Relaxed structures: P4/mbm Hf3Si2(111) on F-43m YPtSb(110)

2 cells of Hf3Si2(111) on 4 of YPtSb(110), with [10-1] along [1-1-2]; the film is strained by +3.3% and −2.7% in the plane and −0.2% along its normal. The learned potential PET-MAD placed the film on the substrate, for up to three pairs of terminations. DFT then relaxed up to 6 Å on each side of the interface, with the rest of the substrate held and the rest of the film rigid, and the same atoms of each slab alone.

The interface (48 Hf, 40 Pt, 40 Sb, 32 Si and 40 Y atoms), relaxed in r2SCAN+rVV10:
200
Lattice="4.6425 6.5655 0 -13.9276 6.5655 0 0 0 48" pbc="T T F"
Sb -11.607 6.561 7.041
Sb -6.965 6.561 7.041
Sb -2.322 6.561 7.041
Sb 2.32 6.561 7.041
Y -2.319 3.272 7.142
Y -11.604 9.838 7.142
Y -6.962 9.838 7.142
Y -2.319 9.838 7.142
Pt -9.283 4.957 7.337
Pt -4.64 4.957 7.337
Pt 0.002 4.957 7.337
Pt -9.283 11.523 7.337
Pt -2.324 1.679 9.446
Pt -11.609 8.244 9.446
Pt -6.966 8.244 9.446
Pt -2.324 8.244 9.446
Y 0 0.022 9.466
Sb -4.643 3.266 9.471
Sb -0.001 3.266 9.471
Y -9.285 6.588 9.466
Y -4.642 6.588 9.466
Y 0 6.588 9.466
Sb -9.286 9.832 9.471
Sb -4.643 9.832 9.471
Y -6.964 3.283 11.783
Y -2.321 3.283 11.783
Y 2.321 3.283 11.783
Pt -9.285 4.924 11.783
Pt -4.643 4.924 11.783
Pt 0 4.924 11.783
Sb -11.606 6.566 11.783
Sb -6.964 6.566 11.783
Sb -2.321 6.566 11.783
Sb 2.321 6.565 11.783
Y -6.964 9.848 11.783
Pt -9.285 11.49 11.783
Y 0 0 14.105
Pt -2.321 1.641 14.105
Sb -4.643 3.283 14.105
Sb 0 3.283 14.105
Y -9.285 6.566 14.105
Y -4.643 6.566 14.105
Y 0 6.565 14.105
Pt -11.606 8.207 14.105
Pt -6.964 8.207 14.105
Pt -2.321 8.207 14.105
Sb -9.285 9.848 14.105
Sb -4.643 9.848 14.105
Y -6.964 3.283 16.426
Y -2.321 3.283 16.426
Y 2.321 3.283 16.426
Pt -9.285 4.924 16.426
Pt -4.643 4.924 16.426
Pt 0 4.924 16.426
Sb -11.606 6.566 16.426
Sb -6.964 6.566 16.426
Sb -2.321 6.566 16.426
Sb 2.321 6.565 16.426
Y -6.964 9.848 16.426
Pt -9.285 11.49 16.426
Y 0 0 18.747
Pt -2.321 1.641 18.747
Sb -4.643 3.283 18.747
Sb 0 3.283 18.747
Y -9.285 6.566 18.747
Y -4.643 6.566 18.747
Y 0 6.565 18.747
Pt -11.606 8.207 18.747
Pt -6.964 8.207 18.747
Pt -2.321 8.207 18.747
Sb -9.285 9.848 18.747
Sb -4.643 9.848 18.747
Y -6.964 3.283 21.069
Y -2.321 3.283 21.069
Y 2.321 3.283 21.069
Pt -9.285 4.924 21.069
Pt -4.643 4.924 21.069
Pt 0 4.924 21.069
Sb -11.606 6.566 21.069
Sb -6.964 6.566 21.069
Sb -2.321 6.566 21.069
Sb 2.321 6.565 21.069
Y -6.964 9.848 21.069
Pt -9.285 11.49 21.069
Y 0 0 23.39
Pt -2.321 1.641 23.39
Sb -4.643 3.283 23.39
Sb 0 3.283 23.39
Y -9.285 6.566 23.39
Y -4.643 6.566 23.39
Y 0 6.565 23.39
Pt -11.606 8.207 23.39
Pt -6.964 8.207 23.39
Pt -2.321 8.207 23.39
Sb -9.285 9.848 23.39
Sb -4.643 9.848 23.39
Pt -9.368 4.899 25.575
Pt -4.548 4.923 25.605
Sb 2.281 6.517 25.64
Pt -9.263 11.344 25.633
Y -6.973 3.337 25.724
Pt -0.001 4.937 25.676
Sb -11.708 6.489 25.68
Sb -6.986 6.544 25.724
Sb -2.167 6.645 25.735
Y -2.27 3.191 25.85
Y -11.631 9.763 25.771
Y -6.935 9.714 25.882
Y -4.487 6.876 27.744
Y 4.291 6.252 27.931
Sb -4.587 3.591 27.957
Y -9.521 6.269 28.023
Pt -11.837 7.902 28.024
Sb -0.07 3.73 28.11
Sb -9.286 9.654 28.123
Pt -2.023 8.436 28.152
Y 0.284 6.817 28.326
Pt -7.22 7.64 28.369
Sb -4.462 9.798 28.771
Pt -2.329 2.276 28.996
Hf -6.707 4.904 29.738
Hf 0.213 1.632 30.01
Si -11.059 8.847 30.116
Si -4.127 5.638 30.188
Hf -1.812 4.371 30.719
Hf -5.736 7.773 30.746
Hf -2.686 7.841 30.717
Hf -4.538 2.804 30.754
Hf 1.256 4.463 30.78
Hf -11.532 6.167 30.767
Hf -8.743 7.752 30.823
Hf -9.651 11.138 30.806
Si -0.309 6.631 31.325
Si -7.267 10.013 31.38
Hf 2.26 7.376 31.647
Hf -4.711 10.754 31.72
Si -6.766 3.534 32.14
Si -7.307 5.994 32.201
Si -0.365 2.741 32.31
Si -13.727 6.82 32.276
Hf -4.735 5.374 32.709
Hf -11.674 8.682 32.703
Si -2.167 6.135 32.898
Si -9.11 9.468 32.943
Hf -6.771 8.3 33.644
Hf -3.718 8.344 33.635
Hf -0.64 8.384 33.616
Hf -2.557 3.413 33.655
Hf 0.187 5.025 33.657
Hf 3.249 5.061 33.672
Hf -9.49 6.705 33.691
Hf -7.581 11.684 33.652
Si 1.722 7.252 34.357
Si -5.229 10.537 34.372
Hf -0.388 1.423 34.714
Hf -7.342 4.7 34.672
Si 1.654 3.294 35.136
Si -4.746 4.106 35.126
Si -5.306 6.576 35.129
Si -11.698 7.404 35.133
Hf -2.718 5.978 35.563
Hf -9.681 9.26 35.563
Si -0.17 6.726 35.812
Si -7.134 10.009 35.812
Hf -3.271 2.394 36.593
Hf -0.529 3.989 36.563
Hf 2.196 5.59 36.585
Hf -10.235 5.676 36.593
Hf -7.493 7.272 36.563
Hf -4.767 8.873 36.585
Hf -1.694 8.916 36.565
Hf -8.658 12.198 36.565
Si -0.905 1.253 37.339
Si -7.869 4.536 37.339
Hf -5.312 5.28 37.562
Hf -12.275 8.562 37.562
Si -2.701 4.677 38.028
Si -3.28 7.157 38.03
Si -9.665 7.96 38.028
Si -10.244 10.44 38.03
Hf -0.616 6.57 38.401
Hf -7.58 9.853 38.401
Si 1.95 7.331 38.948
Si -5.014 10.613 38.948
Hf -1.16 3.057 39.497
Hf -8.124 6.34 39.497
Hf -2.639 9.393 39.49
Hf -9.603 12.676 39.49
Hf -4.303 2.932 39.585
Hf 1.508 4.562 39.565
Hf -11.267 6.215 39.585
Hf -5.456 7.844 39.565
Si 1.16 1.837 40.274
Si -5.804 5.12 40.274
Hf -3.227 5.861 40.401
Hf -10.191 9.144 40.401
Si -0.683 5.339 40.927
Si -1.229 7.611 40.91
Si -7.647 8.622 40.927
Si -8.193 10.894 40.91

The strained slab of P4/mbm Hf3Si2(111) alone (48 Hf and 32 Si atoms), relaxed in r2SCAN+rVV10:
80
Lattice="4.6425 6.5655 0 -13.9276 6.5655 0 0 0 25.6" pbc="T T F"
Hf 0.298 1.634 7.328
Hf -6.666 4.917 7.328
Si -4.081 5.599 7.337
Si -11.045 8.882 7.337
Hf -4.47 2.894 8.144
Hf -11.434 6.177 8.144
Hf -1.777 4.414 8.211
Hf 1.324 4.445 8.167
Hf -8.741 7.697 8.211
Hf -5.64 7.728 8.167
Hf -2.655 7.857 8.227
Hf -9.619 11.14 8.227
Si -0.231 6.685 8.634
Si -7.195 9.968 8.634
Hf 2.337 7.426 9.191
Hf -4.626 10.709 9.191
Si -0.281 2.731 9.648
Si -6.664 3.557 9.605
Si -7.245 6.014 9.648
Si -13.628 6.84 9.605
Hf -4.629 5.416 10.065
Hf -11.593 8.699 10.065
Si -2.067 6.173 10.309
Si -9.031 9.456 10.309
Hf 0.266 5.028 11.026
Hf -6.697 8.311 11.026
Hf -0.55 8.393 11.008
Hf -7.513 11.676 11.008
Hf -2.473 3.425 11.069
Hf 3.328 5.066 11.059
Hf -9.437 6.708 11.069
Hf -3.636 8.349 11.059
Si 1.799 7.254 11.789
Si -5.165 10.537 11.789
Hf -0.315 1.425 12.092
Hf -7.279 4.708 12.092
Si 1.725 3.296 12.516
Si -4.673 4.122 12.511
Si -5.239 6.579 12.516
Si -11.637 7.404 12.511
Hf -2.647 5.982 12.953
Hf -9.611 9.265 12.953
Si -0.099 6.73 13.201
Si -7.063 10.013 13.201
Hf -3.201 2.398 13.982
Hf -0.458 3.993 13.953
Hf 2.267 5.595 13.974
Hf -10.164 5.681 13.982
Hf -7.422 7.276 13.953
Hf -4.697 8.877 13.974
Hf -1.623 8.92 13.955
Hf -8.587 12.203 13.955
Si -0.834 1.258 14.729
Si -7.798 4.541 14.729
Hf -5.241 5.284 14.951
Hf -12.205 8.567 14.951
Si -2.631 4.682 15.418
Si -3.209 7.162 15.419
Si -9.595 7.965 15.418
Si -10.173 10.445 15.419
Hf -0.545 6.575 15.79
Hf -7.509 9.857 15.79
Si 2.02 7.335 16.337
Si -4.943 10.618 16.337
Hf -1.089 3.061 16.887
Hf -8.053 6.344 16.887
Hf -2.569 9.398 16.88
Hf -9.532 12.681 16.88
Hf -4.233 2.937 16.974
Hf 1.579 4.566 16.954
Hf -11.197 6.219 16.974
Hf -5.385 7.849 16.954
Si 1.23 1.842 17.663
Si -5.734 5.125 17.663
Hf -3.157 5.865 17.791
Hf -10.12 9.148 17.791
Si -0.613 5.344 18.316
Si -1.158 7.616 18.299
Si -7.577 8.627 18.316
Si -8.122 10.899 18.299

The interface (48 Hf, 40 Pt, 40 Sb, 32 Si and 40 Y atoms), relaxed in r2SCAN+rVV10:
200
Lattice="4.6425 6.5655 0 -13.9276 6.5655 0 0 0 48" pbc="T T F"
Sb -11.607 6.561 7.035
Sb -6.965 6.561 7.035
Sb -2.322 6.561 7.035
Sb 2.32 6.561 7.035
Y -2.319 3.272 7.136
Y -11.604 9.838 7.136
Y -6.962 9.838 7.136
Y -2.319 9.838 7.136
Pt -9.283 4.957 7.33
Pt -4.64 4.957 7.33
Pt 0.002 4.957 7.33
Pt -9.283 11.523 7.33
Pt -2.324 1.679 9.439
Pt -11.609 8.244 9.439
Pt -6.966 8.244 9.439
Pt -2.324 8.244 9.439
Y 0 0.022 9.459
Sb -4.643 3.266 9.465
Sb -0.001 3.266 9.465
Y -9.285 6.588 9.459
Y -4.642 6.588 9.459
Y 0 6.588 9.459
Sb -9.286 9.832 9.465
Sb -4.643 9.832 9.465
Y -6.964 3.283 11.777
Y -2.321 3.283 11.777
Y 2.321 3.283 11.777
Pt -9.285 4.924 11.777
Pt -4.643 4.924 11.777
Pt 0 4.924 11.777
Sb -11.606 6.566 11.777
Sb -6.964 6.566 11.777
Sb -2.321 6.566 11.777
Sb 2.321 6.565 11.777
Y -6.964 9.848 11.777
Pt -9.285 11.49 11.777
Y 0 0 14.098
Pt -2.321 1.641 14.098
Sb -4.643 3.283 14.098
Sb 0 3.283 14.098
Y -9.285 6.566 14.098
Y -4.643 6.566 14.098
Y 0 6.565 14.098
Pt -11.606 8.207 14.098
Pt -6.964 8.207 14.098
Pt -2.321 8.207 14.098
Sb -9.285 9.848 14.098
Sb -4.643 9.848 14.098
Y -6.964 3.283 16.419
Y -2.321 3.283 16.419
Y 2.321 3.283 16.419
Pt -9.285 4.924 16.419
Pt -4.643 4.924 16.419
Pt 0 4.924 16.419
Sb -11.606 6.566 16.419
Sb -6.964 6.566 16.419
Sb -2.321 6.566 16.419
Sb 2.321 6.565 16.419
Y -6.964 9.848 16.419
Pt -9.285 11.49 16.419
Y 0 0 18.741
Pt -2.321 1.641 18.741
Sb -4.643 3.283 18.741
Sb 0 3.283 18.741
Y -9.285 6.566 18.741
Y -4.643 6.566 18.741
Y 0 6.565 18.741
Pt -11.606 8.207 18.741
Pt -6.964 8.207 18.741
Pt -2.321 8.207 18.741
Sb -9.285 9.848 18.741
Sb -4.643 9.848 18.741
Y -6.964 3.283 21.062
Y -2.321 3.283 21.062
Y 2.321 3.283 21.062
Pt -9.285 4.924 21.062
Pt -4.643 4.924 21.062
Pt 0 4.924 21.062
Sb -11.606 6.566 21.062
Sb -6.964 6.566 21.062
Sb -2.321 6.566 21.062
Sb 2.321 6.565 21.062
Y -6.964 9.848 21.062
Pt -9.285 11.49 21.062
Y 0 0 23.383
Pt -2.321 1.641 23.383
Sb -4.643 3.283 23.383
Sb 0 3.283 23.383
Y -9.285 6.566 23.383
Y -4.643 6.566 23.383
Y 0 6.565 23.383
Pt -11.606 8.207 23.383
Pt -6.964 8.207 23.383
Pt -2.321 8.207 23.383
Sb -9.285 9.848 23.383
Sb -4.643 9.848 23.383
Pt -4.627 4.742 25.565
Pt -0.016 4.863 25.569
Sb -7.004 6.512 25.637
Sb -2.34 6.508 25.65
Pt -9.208 11.554 25.647
Pt -9.328 4.934 25.729
Sb -11.537 6.591 25.656
Y -2.299 3.182 25.805
Sb 2.325 6.557 25.81
Y -2.397 9.782 25.765
Y -11.567 9.875 25.796
Y -6.921 9.725 25.858
Y -4.73 6.326 27.746
Y 0.251 0.739 27.788
Sb -4.818 3.076 28.06
Y -0.221 6.103 28.061
Pt -2.416 7.943 28.105
Sb -9.032 10.466 28.072
Y -9.321 6.948 28.252
Sb -4.819 10.387 28.253
Pt 2.037 7.686 28.466
Pt -11.219 9.153 28.56
Sb -1.832 3.715 29.013
Pt -7.066 8.907 29.059
Si 0.664 3.244 29.46
Si -6.769 6.561 29.613
Hf 2.557 5.195 29.882
Hf -4.55 8.2 30.079
Si -1.876 8.976 30.205
Si -8.755 12.364 30.196
Hf -5.068 4.75 30.827
Hf -2.28 6.286 30.831
Hf -1.041 1.415 30.884
Hf -8.084 4.613 30.864
Hf -11.951 7.933 30.927
Hf 0.495 7.891 30.884
Hf -9.167 9.534 30.875
Hf -6.484 11.088 30.868
Si -9.602 6.769 31.483
Si -2.692 3.571 31.623
Hf -0.065 4.359 31.838
Hf -7.076 7.589 32.015
Si 2.532 3.716 32.318
Si 1.959 6.184 32.34
Si -4.462 6.941 32.399
Si -5.016 9.438 32.404
Hf -2.414 8.806 32.808
Hf -9.36 12.127 32.786
Si -4.526 3.028 33.077
Si -11.434 6.279 33.071
Hf -2.135 1.898 33.789
Hf 0.927 1.938 33.803
Hf -9.086 5.166 33.803
Hf -6.04 5.206 33.821
Hf -2.953 5.257 33.793
Hf -0.223 6.862 33.816
Hf -9.925 8.547 33.77
Hf -7.194 10.139 33.824
Si -0.596 4.134 34.513
Si -7.568 7.403 34.583
Hf 1.943 4.864 34.794
Hf -5.027 8.139 34.834
Si 3.964 6.71 35.264
Si -2.442 7.558 35.256
Si -3 9.993 35.264
Si -9.406 10.841 35.256
Hf -5.034 2.849 35.713
Hf -11.998 6.131 35.713
Si -2.486 3.601 35.972
Si -9.449 6.884 35.972
Hf -0.121 2.458 36.732
Hf -7.085 5.741 36.732
Hf -4.01 5.788 36.706
Hf 1.803 7.424 36.722
Hf -10.973 9.071 36.706
Hf -5.161 10.707 36.722
Hf -0.946 5.832 36.75
Hf -7.91 9.114 36.75
Si 1.422 4.68 37.47
Si -5.542 7.963 37.47
Hf -2.977 8.723 37.725
Hf -9.941 12.006 37.725
Si -5.603 4.044 38.177
Si -12.567 7.326 38.177
Si -0.363 8.112 38.191
Si -7.327 11.395 38.191
Hf -2.948 3.439 38.574
Hf -9.912 6.721 38.574
Si -0.386 4.193 39.102
Si -7.349 7.476 39.102
Hf 2.019 3.038 39.632
Hf -4.945 6.321 39.632
Hf 1.167 6.418 39.579
Hf -5.797 9.7 39.579
Hf -0.801 1.43 39.671
Hf -7.765 4.713 39.671
Hf -1.966 6.383 39.764
Hf -8.93 9.666 39.764
Hf -5.462 2.738 40.535
Si 3.51 5.358 40.459
Hf -12.426 6.021 40.535
Si -3.454 8.641 40.459
Si -3.527 4.493 40.964
Si -10.491 7.776 40.964

The strained slab of P4/mbm Hf3Si2(111) alone (48 Hf and 32 Si atoms), relaxed in r2SCAN+rVV10:
80
Lattice="4.6425 6.5655 0 -13.9276 6.5655 0 0 0 25.6" pbc="T T F"
Si 0.621 3.278 7.126
Si -6.343 6.561 7.126
Hf 2.51 5.064 7.56
Hf -4.454 8.347 7.56
Si -1.819 8.966 7.605
Si -8.783 12.249 7.605
Hf -0.995 1.363 8.405
Hf -7.959 4.646 8.405
Hf -4.993 4.687 8.447
Hf -2.175 6.324 8.424
Hf -11.957 7.97 8.447
Hf -9.139 9.607 8.424
Hf 0.493 7.882 8.516
Hf -6.471 11.165 8.516
Si -2.589 3.553 8.97
Si -9.552 6.836 8.97
Hf -0.031 4.342 9.5
Hf -6.995 7.625 9.5
Si 2.581 3.716 9.88
Si 2.019 6.191 9.914
Si -4.383 6.999 9.88
Si -4.945 9.473 9.914
Hf -2.331 8.867 10.345
Hf -9.295 12.149 10.345
Si -4.422 3.063 10.615
Si -11.386 6.346 10.615
Hf -2.081 1.916 11.332
Hf -9.044 5.199 11.332
Hf -2.897 5.29 11.305
Hf -0.177 6.88 11.349
Hf -9.861 8.572 11.305
Hf -7.141 10.162 11.349
Hf 0.986 1.951 11.361
Hf -5.977 5.234 11.361
Si -0.551 4.145 12.095
Si -7.514 7.428 12.095
Hf 1.989 4.876 12.362
Hf -4.975 8.159 12.362
Si 4.021 6.737 12.805
Si -2.384 7.585 12.797
Si -2.942 10.019 12.805
Si -9.348 10.868 12.797
Hf -4.976 2.875 13.253
Hf -11.94 6.158 13.253
Si -2.428 3.628 13.512
Si -9.392 6.91 13.512
Hf -3.952 5.815 14.246
Hf -10.916 9.098 14.246
Hf -0.063 2.485 14.272
Hf -7.027 5.768 14.272
Hf -0.889 5.858 14.291
Hf 1.861 7.451 14.262
Hf -7.852 9.141 14.291
Hf -5.103 10.733 14.262
Si 1.479 4.707 15.01
Si -5.484 7.99 15.01
Hf -2.919 8.749 15.266
Hf -9.883 12.032 15.266
Si -5.546 4.07 15.717
Si -12.509 7.353 15.717
Si -0.305 8.139 15.731
Si -7.269 11.422 15.731
Hf -2.89 3.465 16.115
Hf -9.854 6.748 16.115
Si -0.328 4.22 16.642
Si -7.292 7.503 16.642
Hf 1.224 6.444 17.119
Hf -5.739 9.727 17.119
Hf -0.743 1.457 17.211
Hf 2.077 3.064 17.172
Hf -7.707 4.74 17.211
Hf -4.887 6.347 17.172
Hf -1.909 6.41 17.304
Hf -8.873 9.693 17.304
Si 3.568 5.385 17.999
Si -3.396 8.668 17.999
Hf -5.404 2.765 18.075
Hf -12.368 6.048 18.075
Si -3.47 4.519 18.504
Si -10.433 7.802 18.504

The interface (48 Hf, 40 Pt, 40 Sb, 32 Si and 40 Y atoms), relaxed in r2SCAN+rVV10:
200
Lattice="4.6425 6.5655 0 -13.9276 6.5655 0 0 0 48" pbc="T T F"
Sb -11.607 6.561 7.141
Sb -6.965 6.561 7.141
Sb -2.322 6.561 7.141
Sb 2.32 6.561 7.141
Y -2.319 3.272 7.242
Y -11.604 9.838 7.242
Y -6.962 9.838 7.242
Y -2.319 9.838 7.242
Pt -9.283 4.957 7.436
Pt -4.64 4.957 7.436
Pt 0.002 4.957 7.436
Pt -9.283 11.523 7.436
Pt -2.324 1.679 9.546
Pt -11.609 8.244 9.546
Pt -6.966 8.244 9.546
Pt -2.324 8.244 9.546
Y 0 0.022 9.565
Sb -4.643 3.266 9.571
Sb -0.001 3.266 9.571
Y -9.285 6.588 9.565
Y -4.642 6.588 9.565
Y 0 6.588 9.565
Sb -9.286 9.832 9.571
Sb -4.643 9.832 9.571
Y -6.964 3.283 11.883
Y -2.321 3.283 11.883
Y 2.321 3.283 11.883
Pt -9.285 4.924 11.883
Pt -4.643 4.924 11.883
Pt 0 4.924 11.883
Sb -11.606 6.566 11.883
Sb -6.964 6.566 11.883
Sb -2.321 6.566 11.883
Sb 2.321 6.565 11.883
Y -6.964 9.848 11.883
Pt -9.285 11.49 11.883
Y 0 0 14.204
Pt -2.321 1.641 14.204
Sb -4.643 3.283 14.204
Sb 0 3.283 14.204
Y -9.285 6.566 14.204
Y -4.643 6.566 14.204
Y 0 6.565 14.204
Pt -11.606 8.207 14.204
Pt -6.964 8.207 14.204
Pt -2.321 8.207 14.204
Sb -9.285 9.848 14.204
Sb -4.643 9.848 14.204
Y -6.964 3.283 16.526
Y -2.321 3.283 16.526
Y 2.321 3.283 16.526
Pt -9.285 4.924 16.526
Pt -4.643 4.924 16.526
Pt 0 4.924 16.526
Sb -11.606 6.566 16.526
Sb -6.964 6.566 16.526
Sb -2.321 6.566 16.526
Sb 2.321 6.565 16.526
Y -6.964 9.848 16.526
Pt -9.285 11.49 16.526
Y 0 0 18.847
Pt -2.321 1.641 18.847
Sb -4.643 3.283 18.847
Sb 0 3.283 18.847
Y -9.285 6.566 18.847
Y -4.643 6.566 18.847
Y 0 6.565 18.847
Pt -11.606 8.207 18.847
Pt -6.964 8.207 18.847
Pt -2.321 8.207 18.847
Sb -9.285 9.848 18.847
Sb -4.643 9.848 18.847
Y -6.964 3.283 21.168
Y -2.321 3.283 21.168
Y 2.321 3.283 21.168
Pt -9.285 4.924 21.168
Pt -4.643 4.924 21.168
Pt 0 4.924 21.168
Sb -11.606 6.566 21.168
Sb -6.964 6.566 21.168
Sb -2.321 6.566 21.168
Sb 2.321 6.565 21.168
Y -6.964 9.848 21.168
Pt -9.285 11.49 21.168
Y 0 0 23.489
Pt -2.321 1.641 23.489
Sb -4.643 3.283 23.489
Sb 0 3.283 23.489
Y -9.285 6.566 23.489
Y -4.643 6.566 23.489
Y 0 6.565 23.489
Pt -11.606 8.207 23.489
Pt -6.964 8.207 23.489
Pt -2.321 8.207 23.489
Sb -9.285 9.848 23.489
Sb -4.643 9.848 23.489
Sb -11.639 6.474 25.602
Pt -9.219 4.881 25.727
Pt -9.325 11.459 25.725
Pt -0.014 4.92 25.755
Sb 2.342 6.503 25.822
Sb -6.92 6.575 25.835
Y -11.557 9.75 25.846
Y -6.935 9.846 25.782
Y -2.355 3.22 25.85
Pt -4.671 4.933 25.873
Sb -2.409 6.553 25.943
Y -2.354 9.773 25.92
Y -9.517 6.964 27.677
Sb 0.173 3.191 27.893
Pt -2.097 1.375 28.105
Sb -4.77 3.245 28.12
Y -13.408 6.585 28.12
Pt -6.973 8.28 28.13
Sb -9.239 10.031 28.105
Y -0.079 6.492 28.202
Sb -4.79 9.941 28.346
Pt -2.506 8.101 28.438
Y -4.87 6.484 28.527
Pt -11.469 8.616 29.021
Si -7.473 5.054 29.828
Si -1.065 4.225 29.99
Si -8.02 7.292 30.015
Si -0.703 1.792 30.07
Hf -3.228 2.417 30.419
Hf -10.156 5.611 30.389
Si -1.153 8.104 30.484
Si -8.164 11.442 30.509
Hf -6.538 9.258 30.988
Hf -5.428 4.29 31.228
Hf -2.64 5.92 31.221
Hf -9.653 9.129 31.2
Hf -3.48 9.311 31.169
Hf 3.422 6.026 31.338
Hf -12.44 7.533 31.321
Hf 0.325 6.002 31.474
Si 1.909 3.772 31.834
Si -5.035 7.058 31.818
Hf -0.632 3.057 32.388
Hf -7.561 6.256 32.392
Si -4.991 10.969 32.711
Si -3.241 3.669 32.767
Si -10.188 6.907 32.755
Si 1.969 7.748 32.783
Hf -0.671 8.354 33.164
Hf -7.599 11.586 33.198
Si -3.221 7.58 33.408
Si -10.158 10.818 33.43
Hf -0.483 0.451 34.21
Hf -7.467 3.728 34.211
Hf -4.749 5.359 34.179
Hf -1.645 5.416 34.202
Hf 1.431 5.421 34.207
Hf -11.694 8.619 34.189
Hf -8.618 8.668 34.211
Hf -5.58 8.708 34.163
Si -0.116 3.196 34.969
Si -7.086 6.482 34.962
Hf -2.646 2.459 35.195
Hf -9.61 5.742 35.195
Si -5.258 3.037 35.647
Si -12.222 6.32 35.647
Si -0.057 7.168 35.655
Si -7.021 10.451 35.655
Hf -2.67 7.741 36.088
Hf -9.633 11.024 36.088
Si 1.746 3.715 36.384
Si -5.218 6.998 36.384
Hf 0.2 1.48 37.127
Hf -6.764 4.763 37.127
Hf -3.696 4.808 37.116
Hf -0.618 4.855 37.133
Hf 2.096 6.448 37.119
Hf -10.66 8.091 37.116
Hf -7.581 8.137 37.133
Hf -4.867 9.731 37.119
Si -2.147 2.636 37.874
Si -9.111 5.918 37.874
Hf -0.07 8.44 38.104
Hf -7.034 11.723 38.104
Si -2.688 9.036 38.531
Si -9.652 12.319 38.531
Si -2.103 6.573 38.563
Si -9.067 9.856 38.563
Hf 2.234 3.864 39.004
Hf -4.73 7.147 39.004
Si -0.325 3.141 39.55
Si -7.288 6.424 39.55
Hf -5.753 4.168 40.04
Hf -2.739 4.337 39.978
Hf 2.768 7.418 39.978
Hf -12.717 7.451 40.04
Hf -9.703 7.62 39.978
Hf -4.196 10.701 39.978
Hf 0.063 5.919 40.055
Hf -6.901 9.201 40.055
Si -4.188 2.048 40.836
Si -11.151 5.331 40.836
Hf -2.151 7.919 40.869
Hf -9.115 11.202 40.869

The strained slab of P4/mbm Hf3Si2(111) alone (48 Hf and 32 Si atoms), relaxed in r2SCAN+rVV10:
80
Lattice="4.6425 6.5655 0 -13.9276 6.5655 0 0 0 25.6" pbc="T T F"
Si -0.775 1.759 7.27
Si -1.365 4.01 7.308
Si -7.739 5.041 7.27
Si -8.329 7.292 7.308
Hf -3.328 2.246 7.852
Hf -10.291 5.529 7.852
Si -1.258 8.111 7.905
Si -8.222 11.394 7.905
Hf -5.546 4.271 8.693
Hf -2.705 5.846 8.721
Hf 0.245 5.923 8.704
Hf 3.403 6.064 8.72
Hf -12.51 7.554 8.693
Hf -9.668 9.129 8.721
Hf -6.719 9.206 8.704
Hf -3.561 9.346 8.72
Si 1.883 3.761 9.274
Si -5.081 7.044 9.274
Hf -0.666 2.98 9.811
Hf -7.63 6.263 9.811
Si -3.295 3.587 10.184
Si -10.259 6.87 10.184
Si 1.896 7.678 10.212
Si -5.068 10.961 10.212
Hf -0.724 8.27 10.648
Hf -7.688 11.553 10.648
Si -3.277 7.535 10.883
Si -10.241 10.818 10.883
Hf -4.801 5.292 11.628
Hf -1.717 5.354 11.649
Hf 1.34 5.387 11.639
Hf -11.765 8.575 11.628
Hf -8.68 8.636 11.649
Hf -5.623 8.67 11.639
Hf -0.557 0.418 11.66
Hf -7.521 3.701 11.66
Si -0.183 3.16 12.403
Si -7.147 6.443 12.403
Hf -2.714 2.422 12.645
Hf -9.677 5.705 12.645
Si -5.325 3 13.097
Si -12.289 6.283 13.097
Si -0.125 7.131 13.105
Si -7.088 10.414 13.105
Hf -2.737 7.704 13.538
Hf -9.7 10.987 13.538
Si 1.679 3.678 13.833
Si -5.285 6.961 13.833
Hf 0.132 1.444 14.577
Hf -6.831 4.726 14.577
Hf -3.764 4.771 14.566
Hf -0.685 4.818 14.582
Hf 2.029 6.411 14.569
Hf -10.727 8.054 14.566
Hf -7.649 8.101 14.582
Hf -4.934 9.694 14.569
Si -2.214 2.599 15.324
Si -9.178 5.881 15.324
Hf -0.137 8.403 15.554
Hf -7.101 11.686 15.554
Si -2.17 6.536 16.012
Si -2.755 8.999 15.981
Si -9.134 9.819 16.012
Si -9.719 12.281 15.981
Hf 2.167 3.827 16.454
Hf -4.797 7.11 16.454
Si -0.392 3.104 16.999
Si -7.356 6.387 16.999
Hf -2.806 4.3 17.427
Hf 2.7 7.381 17.427
Hf -9.77 7.583 17.427
Hf -4.263 10.664 17.427
Hf -5.82 4.131 17.489
Hf -0.004 5.882 17.505
Hf -12.784 7.414 17.489
Hf -6.968 9.165 17.505
Si -4.255 2.011 18.285
Si -11.219 5.294 18.285
Hf -2.219 7.882 18.318
Hf -9.182 11.165 18.318
